Relaxed surfaces of In2O3 (Ia-3)

Miller indices refer to the conventional cell with roughly a = 10.1 Å. A slab's termination, or an adsorbate's site, needn't be the most stable one. Unless it was free, the lattice is the bulk crystal's, which may come from another functional.

A (111) slab (64 In and 96 O atoms), relaxed in r2SCAN+rVV10:
160
Lattice="14.3254 0 0 7.1627 12.4061 0 0 0 25.1827" pbc="T T F"
O 5.457 3.08 7.185
O 8.93 3.186 7.185
O 7.101 6.14 7.185
O 7.405 0.048 7.531
O 3.502 5.969 7.531
O 10.581 6.389 7.531
O 14.509 6.282 7.595
O 12.511 9.107 7.595
O 15.956 9.424 7.595
O 16.208 3.318 7.675
O 9.095 9.117 7.675
O 17.673 12.378 7.675
In 7.163 4.135 7.976
In 12.528 7.007 7.988
In 16.319 7.346 7.988
In 14.13 10.46 7.988
In 5.7 1.215 8.137
In 10.423 4.328 8.137
In 5.365 6.862 8.137
In 14.436 4.229 8.248
In 10.77 10.196 8.248
In 17.77 10.387 8.248
In 8.961 1.335 8.278
In 3.839 3.978 8.278
In 8.689 7.092 8.278
In 12.229 0.84 8.502
In 1.776 1.396 8.502
In 7.483 10.17 8.502
O 13.973 1.99 8.55
O 19.941 11.106 8.55
O 9.062 11.716 8.55
O 12.447 4.821 8.747
O 18.252 8.369 8.747
O 12.277 11.622 8.747
O 3.833 1.811 9.028
O 10.84 2.414 9.028
O 6.815 8.181 9.028
O 7.183 2.268 9.251
O 5.535 5.051 9.251
O 8.769 5.087 9.251
O 15.96 7.262 10.082
O 12.634 7.36 10.082
O 14.382 10.191 10.082
O 14.648 4.214 10.378
O 10.651 10.02 10.378
O 17.677 10.579 10.378
O 9.131 0.748 10.515
O 3.245 4.124 10.515
O 9.112 7.534 10.515
O 12.458 0.741 10.649
O 1.575 1.247 10.649
O 7.455 10.418 10.649
In 12.771 5.299 10.906
In 17.676 8.411 10.906
In 12.529 11.103 10.906
In 14.042 2.205 10.959
In 19.72 11.059 10.959
In 9.214 11.549 10.959
In 3.585 2.1 11.148
In 10.714 2.055 11.148
In 7.189 8.251 11.148
In 14.325 8.271 11.112
In 7.438 1.95 11.309
In 5.133 4.989 11.309
In 16.14 5.445 11.319
In 8.917 5.467 11.309
In 10.971 8.112 11.319
In 15.865 11.255 11.319
O 3.897 0.018 11.728
O 5.54 2.861 11.658
O 9.078 3.368 11.658
O 12.361 3.365 11.728
O 6.87 6.178 11.658
O 5.23 9.022 11.728
O 11.014 5.972 11.885
O 17.972 6.552 11.885
O 13.99 12.288 11.885
O 14.277 6.345 12.136
O 16.018 9.192 12.136
O 12.682 9.276 12.136
O 14.374 1.926 13.047
O 8.806 11.401 13.047
O 19.796 11.485 13.047
O 10.679 1.718 13.297
O 3.312 2.299 13.297
O 7.498 8.389 13.297
O 7.455 2.093 13.525
O 5.248 4.903 13.525
O 16.29 4.905 13.455
O 8.785 5.41 13.525
O 10.429 8.252 13.455
O 16.258 11.655 13.455
In 3.354 0.159 13.864
In 5.408 2.804 13.874
In 12.511 2.825 13.864
In 9.193 3.281 13.874
In 6.887 6.32 13.874
In 5.623 9.422 13.864
In 7.136 0.02 14.034
In 3.612 6.216 14.034
In 10.74 6.17 14.034
In 0 0 14.071
In 14.608 6.066 14.224
In 12.275 9.128 14.224
In 16.093 9.618 14.224
In 15.879 2.972 14.277
In 8.96 9.574 14.277
In 18.137 12.266 14.277
O 12.75 7.024 14.534
O 16.193 7.53 14.534
O 14.033 10.259 14.534
O 5.213 0.737 14.668
O 11.081 4.146 14.668
O 5.194 7.523 14.668
O 14.003 4.057 14.804
O 18.136 10.098 14.804
O 10.837 10.657 14.804
O 1.691 0.911 15.101
O 12.691 1.009 15.101
O 7.106 10.486 15.101
O 5.556 3.184 15.931
O 8.79 3.22 15.931
O 7.142 6.003 15.931
O 7.51 0.09 16.155
O 3.485 5.857 16.155
O 10.492 6.459 16.155
O 16.204 3.45 16.436
O 9.211 9.054 16.436
O 17.561 12.308 16.436
O 14.678 6.281 16.632
O 12.426 8.961 16.632
O 15.873 9.571 16.632
In 12.55 6.875 16.68
In 16.422 7.431 16.68
In 14.005 10.506 16.68
In 5.637 1.178 16.905
In 14.215 4.042 16.934
In 10.486 4.292 16.905
In 5.365 6.935 16.905
In 18.043 10.29 16.934
In 10.718 10.481 16.934
In 8.96 1.408 17.045
In 3.902 3.942 17.045
In 8.626 7.055 17.045
In 12.332 0.925 17.194
In 1.798 1.264 17.194
In 7.163 4.135 17.207
In 7.358 10.217 17.194
O 12.443 4.953 17.507
O 18.14 8.299 17.507
O 12.393 11.56 17.507
O 14.142 1.989 17.588
O 19.857 11.253 17.588
O 8.977 11.57 17.588
O 3.744 1.882 17.651
O 10.823 2.302 17.651
O 6.92 8.222 17.651
O 7.224 2.131 17.998
O 5.396 5.085 17.998
O 8.868 5.191 17.998

A (332) slab (80 In and 120 O atoms), relaxed in r2SCAN+rVV10 with the first 78 atoms held:
200
Lattice="14.3254 0 0 0 16.798 0 0 0 26.0624" pbc="T T F"
O 9.116 3.183 10.902
O 1.631 3.682 10.914
O 7.223 0.178 10.998
O 12.433 3.235 10.993
In 5.129 7.532 10.951
O 12.698 11.864 11.035
In 14.083 4.685 11.052
O 6.901 8.709 11.057
O 1.689 11.761 11.053
O 10.482 0.592 11.191
O 3.521 0.042 11.288
In 3.581 4.581 11.271
In 10.744 4.581 11.271
O 3.642 9.121 11.255
O 11.006 8.57 11.352
O 0.262 0.454 11.485
In 7.405 4.478 11.491
O 9.055 5.928 11.549
O 14.265 8.984 11.544
O 8.791 14.096 11.508
O 5.474 14.2 11.489
In 2.033 1.631 11.592
O 5.532 5.481 11.628
O 12.372 5.98 11.641
In 5.372 1.217 11.665
In 12.535 1.217 11.665
O 1.951 14.423 11.884
In 8.711 1.424 12.031
In 10.501 15.374 12.132
O 3.904 2.652 12.229
O 7.485 11.178 12.289
O 6.84 2.565 12.413
In 0 15.271 12.351
In 7.163 15.271 12.351
O 10.421 11.091 12.473
In 3.824 15.167 12.571
In 5.615 12.32 12.671
O 12.375 16.119 12.818
In 1.791 12.527 13.037
In 8.953 12.527 13.037
O 1.954 7.764 13.061
O 8.793 8.263 13.074
In 12.292 12.113 13.111
O 0.061 4.76 13.158
O 5.27 7.816 13.153
In 6.92 9.266 13.211
O 14.063 13.29 13.217
O 8.851 16.342 13.213
O 5.535 16.446 13.195
O 10.683 4.623 13.447
O 3.319 5.174 13.35
In 3.581 9.163 13.431
In 10.744 9.163 13.431
O 10.805 13.702 13.414
O 3.843 13.151 13.512
O 12.637 1.983 13.649
O 7.425 5.035 13.645
O 1.628 1.879 13.667
In 0.243 9.059 13.65
O 1.893 10.509 13.709
O 7.102 13.566 13.704
In 5.372 5.798 13.824
In 12.535 5.798 13.824
In 9.196 6.212 13.751
O 12.695 10.062 13.788
O 5.209 10.561 13.8
O 9.113 2.207 14.044
In 1.548 6.005 14.19
In 3.339 3.158 14.291
O 11.067 7.234 14.388
O 0.323 15.76 14.448
In 0 3.054 14.511
In 7.163 3.054 14.511
O 14.003 7.147 14.573
O 3.259 15.673 14.633
In 10.987 2.951 14.73
In 12.777 0.103 14.831
O 5.212 3.902 14.977
O 5.495 4.855 7.229
O 8.856 4.942 7.251
O 1.895 5.311 7.702
O 7.413 1.876 8.029
In 10.404 6.135 8.036
In 7.166 6.002 8.131
In 14.271 5.955 8.111
O 10.497 1.83 8.199
O 12.39 6.75 8.182
In 3.933 5.859 8.315
In 5.708 3.105 8.404
In 8.944 3.246 8.632
O 14.013 3.894 8.675
O 5.349 15.44 8.708
O 8.782 15.74 8.661
In 1.812 3.415 8.78
O 5.515 7.142 8.839
O 14.309 12.501 8.823
O 1.943 15.481 8.779
In 6.969 0.009 8.891
In 12.217 2.814 8.88
O 8.829 7.163 8.86
O 10.849 4.423 9.127
O 10.703 12.421 9.112
O 3.424 12.778 9.082
In 10.581 16.785 9.141
O 1.903 1.386 9.218
O 3.843 3.884 9.223
O 7.335 12.703 9.204
In 3.627 16.61 9.17
O 12.781 0.785 9.324
O 1.731 9.554 9.315
O 12.628 9.598 9.328
O 5.119 1.319 9.413
O 7.13 4.299 9.431
In 9.15 13.764 9.429
In 0.326 16.642 9.413
In 5.369 13.442 9.491
In 12.543 13.382 9.586
O 9.076 9.935 9.837
In 1.558 13.589 9.762
In 0 10.682 9.985
In 3.288 10.836 10.025
O 11.097 14.949 10.018
O 0.26 6.563 10.086
In 7.266 10.771 10.223
O 3.214 6.481 10.312
In 10.991 10.613 10.295
O 13.989 14.81 10.279
In 12.754 7.828 10.461
O 5.271 11.46 10.596
In 1.788 8.024 10.825
In 8.948 8.011 10.823
In 1.79 0.317 15.155
In 8.933 0.308 15.194
In 5.103 16.671 15.248
O 7.147 9.259 15.311
O 9.149 12.333 15.255
O 1.605 12.862 15.265
O 6.883 1.017 15.362
O 1.684 4.115 15.375
O 12.704 4.221 15.353
O 12.452 12.319 15.437
In 14.055 13.81 15.386
O 3.669 1.481 15.516
O 10.488 9.785 15.496
O 3.483 9.127 15.568
In 3.58 13.654 15.639
O 10.981 0.913 15.659
In 10.735 13.69 15.655
O 5.547 6.505 15.8
O 8.794 6.527 15.795
In 2.11 10.773 15.833
O 14.247 1.353 15.857
In 12.536 10.283 15.929
In 7.401 13.56 15.868
O 5.512 14.616 15.909
O 9 15.096 15.878
O 12.351 15.128 15.852
O 0.339 9.674 15.962
In 5.364 10.333 16.091
O 1.874 6.845 16.256
In 8.609 10.484 16.265
O 3.821 11.744 16.475
O 7.525 3.511 16.567
In 10.485 7.77 16.554
In 14.216 7.542 16.657
O 6.896 11.705 16.668
O 10.404 3.404 16.836
In 3.908 7.44 16.789
In 7.162 7.661 16.885
In 5.645 4.728 17.097
O 12.44 8.524 17.067
In 8.96 4.978 17.223
O 2.038 0.274 17.335
In 6.848 1.666 17.429
In 12.329 4.549 17.428
In 1.794 4.881 17.371
O 8.719 0.745 17.545
O 5.4 8.72 17.527
O 8.867 8.809 17.512
O 14.277 13.969 17.518
O 5.197 0.214 17.571
In 3.564 1.757 17.632
In 10.844 1.54 17.714
O 3.744 5.522 17.744
O 14.14 5.635 17.661
O 10.82 5.958 17.682
O 10.764 13.913 17.808
O 3.357 14.427 17.832
In 0.185 1.539 17.956
O 7.222 5.834 18.036
In 5.364 14.983 17.994
In 12.504 15.141 18.022
In 9.247 15.421 18.011
O 1.817 2.887 18.147
O 5.251 2.866 18.081
O 7.347 14.537 18.13
In 1.457 15.231 18.101
O 12.688 2.579 18.191
O 10.997 16.512 18.647
O 14.11 16.41 18.752

A (110) slab (32 In and 48 O atoms), relaxed in r2SCAN+rVV10 with the first 33 atoms held:
80
Lattice="8.7725 0 0 -2.9242 8.2708 0 0 0 27.4402" pbc="T T F"
In 3.122 1.314 10.994
In 6.046 5.45 10.994
O 3.959 5.04 11.096
O 1.889 3.125 11.157
O -0.508 5.379 11.154
In 3.122 7.097 11.237
O 2.15 0.116 12.462
In 6.046 1.928 12.542
O -0.508 2.101 12.523
O 1.889 6.05 12.724
In 0 0 12.785
O 3.959 2.221 12.846
In 2.924 4.135 12.785
O 6.356 6.17 13.047
In -0.198 6.343 13.027
O 3.698 8.155 13.108
In 2.726 1.174 14.333
O 6.356 2.891 14.415
O 3.959 5.145 14.413
O 1.889 3.231 14.473
In -0.198 2.821 14.575
In 2.726 6.957 14.575
O 0.607 0.753 14.735
O -0.508 4.926 14.677
O 0.607 7.516 14.738
In 6.046 5.029 14.818
O 6.455 0.002 16.043
O 3.698 1.846 16.104
In 3.122 3.995 16.123
O -2.15 6.541 16.305
In 5.848 2.068 16.366
O 2.15 5.865 16.427
In 0 6.203 16.366
O 1.143 1.272 7.247
O 0.561 6.976 7.257
O 6.576 3.447 7.413
O 4.822 7.221 7.356
In -0.228 2.768 7.542
O 3.407 4.893 7.513
In 5.445 5.193 7.459
In 2.701 6.975 7.543
O 5.25 0.771 7.569
In 3.142 0.798 7.707
O 0.599 4.132 8.852
In -2.742 8.118 8.873
O 6.642 5.953 8.975
In 5.819 2.056 9.126
O 3.694 2.421 9.136
In -0.003 6.199 9.172
O 7.954 1.695 9.28
In 2.708 4.262 9.432
O 2.118 6.38 9.545
O -0.665 8.265 9.532
O 5.232 0.759 10.828
In -0.208 3.249 10.774
O 6.354 3.336 10.841
O 5.247 7.521 10.812
In 8.562 0.142 16.583
O -0.772 2.294 16.674
O 5.245 4.142 16.725
In 2.71 7.34 17.934
O 2.294 3.359 17.953
O -0.655 4.882 18.015
O 0.502 7.491 18.028
In 3.126 1.319 18.182
In 6.056 5.461 18.239
O 1.013 0.957 18.271
O 5.359 1.203 18.254
O 4.807 7.229 18.315
In 0.174 2.968 18.518
O 5.103 4.305 19.717
In 0.252 6.005 19.66
O 2.38 6.229 19.71
In 2.93 4.161 19.842
In 5.836 8.269 19.829
O 7.641 1.738 20.048
In 5.634 2.314 19.977
O -1.72 6.648 20.032
O 3.56 2.091 20.205
O 0.829 4.038 20.255

A (201) slab (80 In and 120 O atoms), relaxed in r2SCAN+rVV10:
200
Lattice="10.1296 0 0 0 22.6504 0 0 0 26.8118" pbc="T T F"
O 8.916 0.258 7.318
O 1.213 11.583 7.318
O 3.98 5.864 7.399
O 6.149 17.189 7.399
In 2.905 4.257 7.986
In 7.224 15.582 7.986
O 1.498 8.278 8.195
In 0.195 10.003 8.155
O 8.632 19.603 8.195
In 9.935 21.328 8.155
O 1.473 2.721 8.351
O 8.656 14.046 8.351
O 4.202 2.712 8.475
O 5.927 14.037 8.475
O 8.896 8.506 8.566
O 1.234 19.831 8.566
In 7.993 0.935 8.942
In 5.1 6.492 8.93
In 2.137 12.26 8.942
In 5.03 17.817 8.93
In 2.856 1.188 9.033
In 0.067 6.894 8.996
In 7.274 12.513 9.033
In 10.062 18.219 8.996
O 1.572 5.309 9.243
O 8.558 16.634 9.243
O 6.112 10.732 9.295
O 4.018 22.058 9.295
O 8.855 11.179 9.421
O 1.274 22.504 9.421
O 6.077 4.81 9.528
O 4.053 16.135 9.528
O 8.982 5.278 9.592
O 1.148 16.604 9.592
In 0.16 3.637 9.713
In 9.97 14.962 9.713
O 1.419 10.51 9.936
O 8.711 21.835 9.936
In 2.473 8.698 9.986
In 7.601 9.376 10.012
In 7.656 20.023 9.986
In 2.529 20.701 10.012
O 6.485 7.529 10.148
O 3.645 18.854 10.148
O 6.45 1.379 10.207
O 3.68 12.704 10.207
In 5.131 3.162 10.325
In 4.999 14.487 10.325
O 9.169 1.966 10.432
O 0.96 13.291 10.432
O 3.764 7.058 10.53
O 6.365 18.383 10.53
O 0.991 7.46 10.863
O 9.139 18.785 10.863
O 3.702 1.643 11.018
In 7.361 5.562 10.991
O 6.428 12.968 11.018
In 2.768 16.887 10.991
In 5.102 11.261 11.104
In 5.027 22.586 11.104
In 0.075 0.023 11.174
In 10.054 11.348 11.174
In 2.228 5.694 11.269
In 7.902 17.019 11.269
O 3.682 9.653 11.409
O 6.447 20.978 11.409
O 1.022 3.85 11.631
O 9.107 15.175 11.631
O 3.754 4.323 11.725
O 9.113 9.462 11.696
O 6.376 15.648 11.725
O 1.017 20.787 11.696
O 6.5 3.681 11.971
In 5.112 8.051 11.959
O 6.413 9.744 11.962
O 3.63 15.006 11.971
In 5.018 19.376 11.959
O 3.717 21.07 11.962
In 7.617 1.917 12.08
In 2.513 13.242 12.08
In 2.582 2.612 12.523
O 8.788 6.006 12.495
In 7.547 13.937 12.523
O 1.342 17.331 12.495
O 1.465 0.791 12.611
In 10.075 7.789 12.619
O 8.665 12.116 12.611
In 0.055 19.115 12.619
O 6.056 6.348 12.721
O 4.074 17.673 12.721
O 8.804 0.229 12.819
O 1.326 11.554 12.819
O 6.019 0.659 12.948
O 4.111 11.985 12.948
O 1.383 6.168 13.221
O 8.747 17.493 13.221
In 0 4.53 13.406
In 5.065 4.53 13.406
In 2.892 10.193 13.406
In 7.896 10.193 13.406
In 0 15.855 13.406
In 5.065 15.855 13.406
In 2.234 21.518 13.406
In 7.238 21.518 13.406
O 8.747 2.893 13.591
O 1.383 14.218 13.591
O 4.111 8.401 13.864
O 6.019 19.726 13.864
O 1.326 8.831 13.993
O 8.804 20.156 13.993
O 4.074 2.713 14.091
O 6.056 14.038 14.091
In 0.055 1.271 14.193
O 8.665 8.269 14.201
In 10.075 12.596 14.193
O 1.465 19.594 14.201
O 1.342 3.054 14.317
In 7.547 6.448 14.289
O 8.788 14.379 14.317
In 2.582 17.773 14.289
In 2.513 7.143 14.731
In 7.617 18.469 14.731
O 3.63 5.379 14.841
O 6.5 16.705 14.841
In 5.018 1.009 14.853
O 6.413 10.641 14.85
In 5.112 12.334 14.853
O 3.717 21.966 14.85
O 6.376 4.737 15.087
O 9.113 10.924 15.116
O 3.754 16.062 15.087
O 1.017 22.249 15.116
O 9.107 5.21 15.181
O 1.022 16.535 15.181
O 3.682 10.732 15.403
O 6.447 22.057 15.403
In 7.902 3.367 15.543
In 2.228 14.692 15.543
In 10.054 9.038 15.638
In 0.075 20.363 15.638
In 5.102 9.124 15.708
In 5.027 20.449 15.708
In 2.768 3.498 15.821
O 6.428 7.418 15.793
In 7.361 14.824 15.821
O 3.702 18.743 15.793
O 9.139 1.6 15.949
O 0.991 12.926 15.949
O 6.365 2.002 16.282
O 3.764 13.327 16.282
O 0.96 7.094 16.38
O 9.169 18.419 16.38
In 4.999 5.898 16.487
In 5.131 17.223 16.487
O 3.68 7.681 16.605
O 6.45 19.006 16.605
O 3.645 1.531 16.664
O 6.485 12.856 16.664
In 7.656 0.362 16.826
In 7.601 11.009 16.8
In 2.473 11.687 16.826
In 2.529 22.334 16.8
O 1.419 9.875 16.876
O 8.711 21.201 16.876
In 9.97 5.423 17.099
In 0.16 16.748 17.099
O 1.148 3.782 17.219
O 8.982 15.107 17.219
O 4.053 4.25 17.284
O 6.077 15.575 17.284
O 8.855 9.206 17.391
O 1.274 20.531 17.391
O 6.112 9.653 17.516
O 4.018 20.978 17.516
O 8.558 3.751 17.569
O 1.572 15.076 17.569
In 10.062 2.166 17.816
In 7.274 7.872 17.779
In 0.067 13.491 17.816
In 2.856 19.198 17.779
In 5.03 2.568 17.882
In 2.137 8.125 17.87
In 5.1 13.893 17.882
In 7.993 19.451 17.87
O 1.234 0.555 18.246
O 8.896 11.88 18.246
O 5.927 6.348 18.337
O 4.202 17.673 18.337
O 8.656 6.339 18.461
O 1.473 17.665 18.461
O 8.632 0.782 18.617
O 1.498 12.107 18.617
In 0.195 10.382 18.656
In 9.935 21.707 18.656
In 7.224 4.803 18.826
In 2.905 16.128 18.826
O 6.149 3.196 19.413
O 3.98 14.521 19.413
O 1.213 8.802 19.494
O 8.916 20.127 19.494

A (301) slab (64 In and 96 O atoms), relaxed in r2SCAN+rVV10 with the first 82 atoms held:
160
Lattice="10.1296 0 0 5.0648 16.0163 0 0 0 29.2754" pbc="T T F"
In 5.065 8.117 11.386
O 11.552 12.174 11.449
O 9.164 3.878 11.596
In 0 0 11.712
In 5.065 0 11.712
O 6.401 4.338 11.659
O 8.793 11.678 11.765
O 6.031 12.138 11.828
O 3.643 3.842 11.975
In 10.13 7.9 12.038
O 8.707 14.443 12.206
O 11.466 6.171 12.27
In 2.532 2.077 12.404
O 4.099 6.577 12.496
In 7.254 10.411 12.513
In 12.319 10.411 12.513
O 14.229 14.244 12.53
In 7.597 2.728 12.621
O 8.707 6.378 12.82
O 11.466 14.65 12.756
In 10.13 12.922 12.988
O 8.707 0.962 13.051
O 6.031 8.683 13.198
In 5.065 4.805 13.314
In 10.13 4.805 13.314
O 8.793 9.143 13.261
O 1.336 0.466 13.367
O 4.099 0.927 13.43
O 11.552 8.647 13.577
In 5.065 12.704 13.639
O 1.422 3.232 13.807
O 3.728 10.976 13.871
In 2.532 6.882 14.006
O 6.031 3.033 14.132
O 11.095 11.382 14.097
In 7.94 15.215 14.114
In 13.005 15.215 14.114
In 7.597 7.533 14.223
O 8.793 3.439 14.358
O 6.487 11.183 14.422
In 10.13 1.71 14.59
O 6.487 5.767 14.652
O 9.164 13.488 14.799
In 5.065 9.61 14.915
In 10.13 9.61 14.915
O 6.401 13.948 14.862
O 3.728 5.271 14.968
O 11.095 5.732 15.031
In 5.065 1.493 15.241
O 13.772 13.452 15.178
O 3.643 8.037 15.409
O 11.466 15.781 15.473
In 12.662 11.687 15.608
O 9.164 0.17 15.699
In 2.189 4.004 15.716
In 7.254 4.004 15.716
O 9.164 7.838 15.733
In 7.597 12.338 15.825
O 6.401 8.244 15.959
O 8.707 15.988 16.023
In 5.065 6.515 16.191
O 8.707 10.572 16.254
O 0.966 2.277 16.401
O 3.728 2.737 16.464
In 5.065 14.415 16.517
In 10.13 14.415 16.517
O 11.466 10.076 16.57
O 4.099 10.536 16.633
O 6.487 2.241 16.78
In 10.13 6.298 16.843
O 11.552 12.841 17.011
O 8.793 4.569 17.075
In 7.597 0.475 17.209
O 6.031 4.975 17.301
In 2.876 8.809 17.318
In 7.94 8.809 17.318
O 6.031 12.643 17.335
In 2.532 1.126 17.426
O 11.552 4.776 17.625
O 8.793 13.049 17.561
In 10.13 11.32 17.793
O 6.487 15.377 17.856
O 6.196 5.295 7.152
O 8.701 7.868 7.56
In 10.146 9.376 7.593
In 7.229 3.735 7.934
O 6.285 15.789 7.859
O 11.491 7.82 8.027
O 11.599 10.62 8.45
O 8.65 2.276 8.529
O 5.905 2.31 8.637
In 5.11 6.116 8.623
In 10.058 6.418 8.602
O 8.829 10.355 8.908
In 5.246 14.34 8.907
O 8.565 4.966 9.024
O 6.557 12.62 9.142
In 7.714 8.588 9.309
In 2.178 0.641 9.377
In 7.243 0.855 9.423
O 4.061 4.596 9.434
In 12.589 8.994 9.416
O 11.296 4.961 9.487
O 13.924 12.923 9.543
O 3.742 7.362 9.705
In 9.99 3.338 9.761
O 11.15 15.161 9.978
O 13.928 15.654 10.019
O 6.435 6.979 10.069
In 10.265 11.153 10.144
In 5.095 11.387 10.111
O 9.152 7.372 10.294
In 5.013 3.05 10.43
O 6.425 9.682 10.539
O 3.689 1.292 10.585
O 6.521 15.039 10.564
O 0.995 1.829 10.727
In 2.774 5.499 10.841
O 3.731 9.904 10.929
In 7.553 13.257 10.895
In 12.676 13.996 10.936
In 7.905 5.634 10.984
O 11.148 9.39 10.958
O 6.428 1.616 11.284
O 4.082 7.096 17.893
In 5.116 3.101 18.119
O 11.465 7.495 18.117
In 10.165 3.203 18.171
O 13.937 14.804 18.196
O 11.198 15.256 18.199
O 8.838 1.581 18.44
O 8.755 7.051 18.492
In 5.006 11.049 18.47
O 6.276 9.369 18.68
O 9.143 9.796 18.749
In 7.308 13.739 18.841
O 4.065 1.391 18.888
In 7.617 5.228 18.917
In 2.625 5.942 18.931
In 12.352 13.594 18.858
O 3.674 4.18 19.23
O 3.597 9.447 19.227
O 1.338 1.85 19.326
In 5.085 7.874 19.63
In 10.115 8.255 19.629
O 11.02 12.083 19.582
O 13.768 12.124 19.65
In 5.109 15.971 19.611
O 6.425 3.484 19.821
O 9.17 4.098 19.842
O 6.349 6.295 20.242
In 8.092 2.331 20.315
In 12.346 10.652 20.279
In 3.031 2.424 20.375
O 6.358 14.446 20.416
O 3.639 6.626 20.627
In 4.903 4.878 20.896
O 11.263 9.103 21.023
O 8.904 0.687 21.089
O 3.96 3.356 21.895
